Relaxed structures from a DFT study of the etch step (*O)3Si(OH) + HF(g) + NH3(g) → (*O)2SiF(OH) + *OH + NH3(g) (HF breaking the Si-O back bond, with NH3 as the proton's relay) on amorphous SiO2 with 4.1 OH per nm²

They can include metastable forms and reference structures, such as a clean host or a free molecule. Learned potentials proposed many of the starting structures, and made any amorphous part.

A slab (FH13O60Si29), relaxed in r2SCAN+rVV10 with the first 34 atoms held:
103
Lattice="12.0481 0 0 -0.1842 12.0409 0 0 0 27.5" pbc="T T F"
H 6.495 8.504 6
H 1.397 2.37 6.221
H 5.891 4.253 6.189
H 11.44 11.547 6.236
O 0.269 11.59 6.618
O 0.771 2.226 6.933
O 8.161 3.645 7.092
H 10.634 4.226 7.212
Si 6.606 3.958 7.436
Si 6.571 8.685 7.449
Si 0.771 0.764 7.654
O 7.192 10.182 7.744
H 2.94 4.14 7.884
Si 9.444 3.98 8.027
O 5.941 2.668 8.148
O 7.549 7.546 8.092
O 5.076 8.57 8.086
O 2.237 0.405 8.21
O 6.488 5.182 8.481
O 9.145 0.083 8.704
O 11.695 0.874 8.784
O 9.067 5.368 8.81
O 3.884 10.753 8.875
O 9.703 2.679 8.951
Si 7.654 6.183 8.968
Si 7.948 10.878 9
Si 3.326 0.06 9.346
Si 10.2 1.178 9.301
Si 4.285 9.267 9.312
O 8.806 9.659 9.647
O 2.968 8.441 9.835
O 6.863 11.426 10.101
O 5.329 9.28 10.562
O 2.308 11.819 10.685
Si 2.983 4.284 9.34
O 2.888 5.871 9.525
O 4.457 1.174 9.655
Si 5.346 2.524 9.659
O 4.379 3.769 9.972
O 1.808 3.527 10.16
O 7.383 6.407 10.558
Si 2.897 7.034 10.614
O 6.507 2.609 10.793
O 10.29 1.056 10.907
Si 9.209 9.488 11.197
O 10.685 10.058 11.415
O 11.698 3.168 11.473
O 1.547 6.98 11.47
O 4.261 6.98 11.504
Si 1.248 3.278 11.663
O 9.097 7.956 11.692
Si 7.086 11.455 11.719
O 8.997 3.158 11.767
Si 10.402 2.336 11.908
Si 5.028 8.366 11.892
Si 7.567 2.412 11.998
Si 7.741 7.087 11.975
Si 2 0.269 12.142
O 7.915 0.838 12.072
O 8.162 10.321 12.09
O 1.936 1.905 12.248
H 10.755 6.711 12.337
O 11.32 5.934 12.413
O 0.321 11.783 12.39
O 6.482 7.992 12.479
O 1.503 4.589 12.616
Si 0.858 6.1 12.647
O 3.991 9.155 12.837
Si 11.348 10.617 12.773
O 5.855 11.262 12.757
O 8.116 6.139 13.23
O 2.739 11.539 13.231
O 10.659 1.861 13.43
O -0.017 9.307 13.417
O 7.047 2.765 13.489
O 10.242 11.275 13.766
Si 3.319 10.172 13.902
O 1.164 6.961 14.002
Si 10.195 0.694 14.442
Si 5.88 11.256 14.415
Si 0.862 8.477 14.495
O 2.206 9.34 14.729
O 8.664 0.99 14.836
Si 8.339 6.61 14.779
Si 7.283 1.878 14.851
O 9.688 7.541 14.869
O 4.483 10.628 14.913
O 6.149 0.73 14.954
O 7.022 10.25 14.982
H 6.976 8.357 15.223
H 7.931 10.516 15.162
O 7.092 7.409 15.405
O 8.561 5.236 15.64
O 11.108 0.603 15.789
O -0.023 8.401 15.852
H 7.546 3.757 15.957
O 7.224 2.853 16.118
Si 10.428 8.317 16.083
O 9.768 9.78 16.293
H 11.072 1.325 16.419
H 10.348 10.546 16.391
H 8.916 5.395 16.521
F 10.178 7.44 17.38

A slab (FH13O60Si29), relaxed in r2SCAN+rVV10 with the first 34 atoms held:
103
Lattice="12.0481 0 0 -0.1842 12.0409 0 0 0 27.5" pbc="T T F"
H 6.495 8.504 6
H 1.397 2.37 6.221
H 5.891 4.253 6.189
H 11.44 11.547 6.235
O 0.269 11.591 6.618
O 0.771 2.226 6.933
O 8.161 3.645 7.092
H 10.633 4.226 7.212
Si 6.606 3.958 7.436
Si 6.571 8.685 7.449
Si 0.771 0.764 7.654
O 7.192 10.182 7.743
H 2.94 4.14 7.884
Si 9.444 3.98 8.027
O 5.941 2.668 8.148
O 7.549 7.546 8.092
O 5.076 8.57 8.086
O 2.237 0.405 8.21
O 6.488 5.182 8.481
O 9.145 0.083 8.704
O 11.695 0.874 8.784
O 9.067 5.368 8.81
O 3.884 10.753 8.875
O 9.703 2.679 8.951
Si 7.654 6.183 8.968
Si 7.948 10.878 9
Si 3.326 0.06 9.347
Si 10.2 1.178 9.301
Si 4.285 9.267 9.312
O 8.806 9.659 9.647
O 2.968 8.441 9.835
O 6.863 11.426 10.101
O 5.329 9.28 10.562
O 2.308 11.819 10.685
Si 2.995 4.289 9.34
O 2.917 5.878 9.515
O 4.464 1.173 9.66
Si 5.355 2.524 9.664
O 4.389 3.769 9.977
O 1.82 3.531 10.163
O 7.336 6.41 10.545
Si 2.846 7.035 10.611
O 6.523 2.623 10.805
O 10.334 1.064 10.896
Si 9.208 9.467 11.217
O 1.446 6.888 11.405
O 11.714 3.265 11.52
O 10.694 9.969 11.544
O 4.169 7.014 11.563
Si 1.282 3.293 11.678
O 9.008 7.955 11.718
Si 7.103 11.479 11.699
O 9.049 3.152 11.773
Si 10.469 2.326 11.908
Si 4.974 8.396 11.902
Si 7.599 2.427 11.998
Si 7.657 7.089 11.976
O 7.936 0.857 12.072
O 8.188 10.366 12.094
Si 2.017 0.245 12.161
O 1.879 1.877 12.239
O 6.422 8.025 12.479
O 0.403 11.625 12.481
O 1.663 4.574 12.634
O 5.845 11.309 12.695
Si 1.079 6.109 12.785
O 3.966 9.234 12.827
Si 11.394 10.495 12.908
O 11.532 6.005 13.064
O 7.908 6.089 13.214
O 2.865 11.659 13.243
O 10.793 1.731 13.354
O 7.165 2.821 13.515
H 9.244 4.232 13.471
O 0.006 9.197 13.598
Si 3.396 10.276 13.923
O 10.309 11.201 13.918
O 1.664 7.069 13.96
O 9.877 4.213 14.202
Si 5.953 11.323 14.342
Si 10.735 5.575 14.412
Si 10.335 0.688 14.486
H 8.101 10.675 14.481
Si 1.073 8.462 14.587
O 8.791 1.025 14.829
Si 7.413 1.875 14.839
Si 8.109 6.532 14.814
O 2.273 9.527 14.788
O 7.231 10.44 14.829
O 6.209 0.8 14.863
O 9.742 6.744 14.917
O 4.614 10.656 14.913
H 7.306 8.727 14.985
O 7.281 7.803 15.278
F 11.788 5.194 15.521
O 11.281 0.761 15.789
H 8.057 4.522 15.786
O 7.587 5.363 15.786
O 0.38 8.071 15.984
O 7.434 2.75 16.193
H 11.336 1.585 16.277
H 11.661 8.56 16.285
H 6.659 3.271 16.425
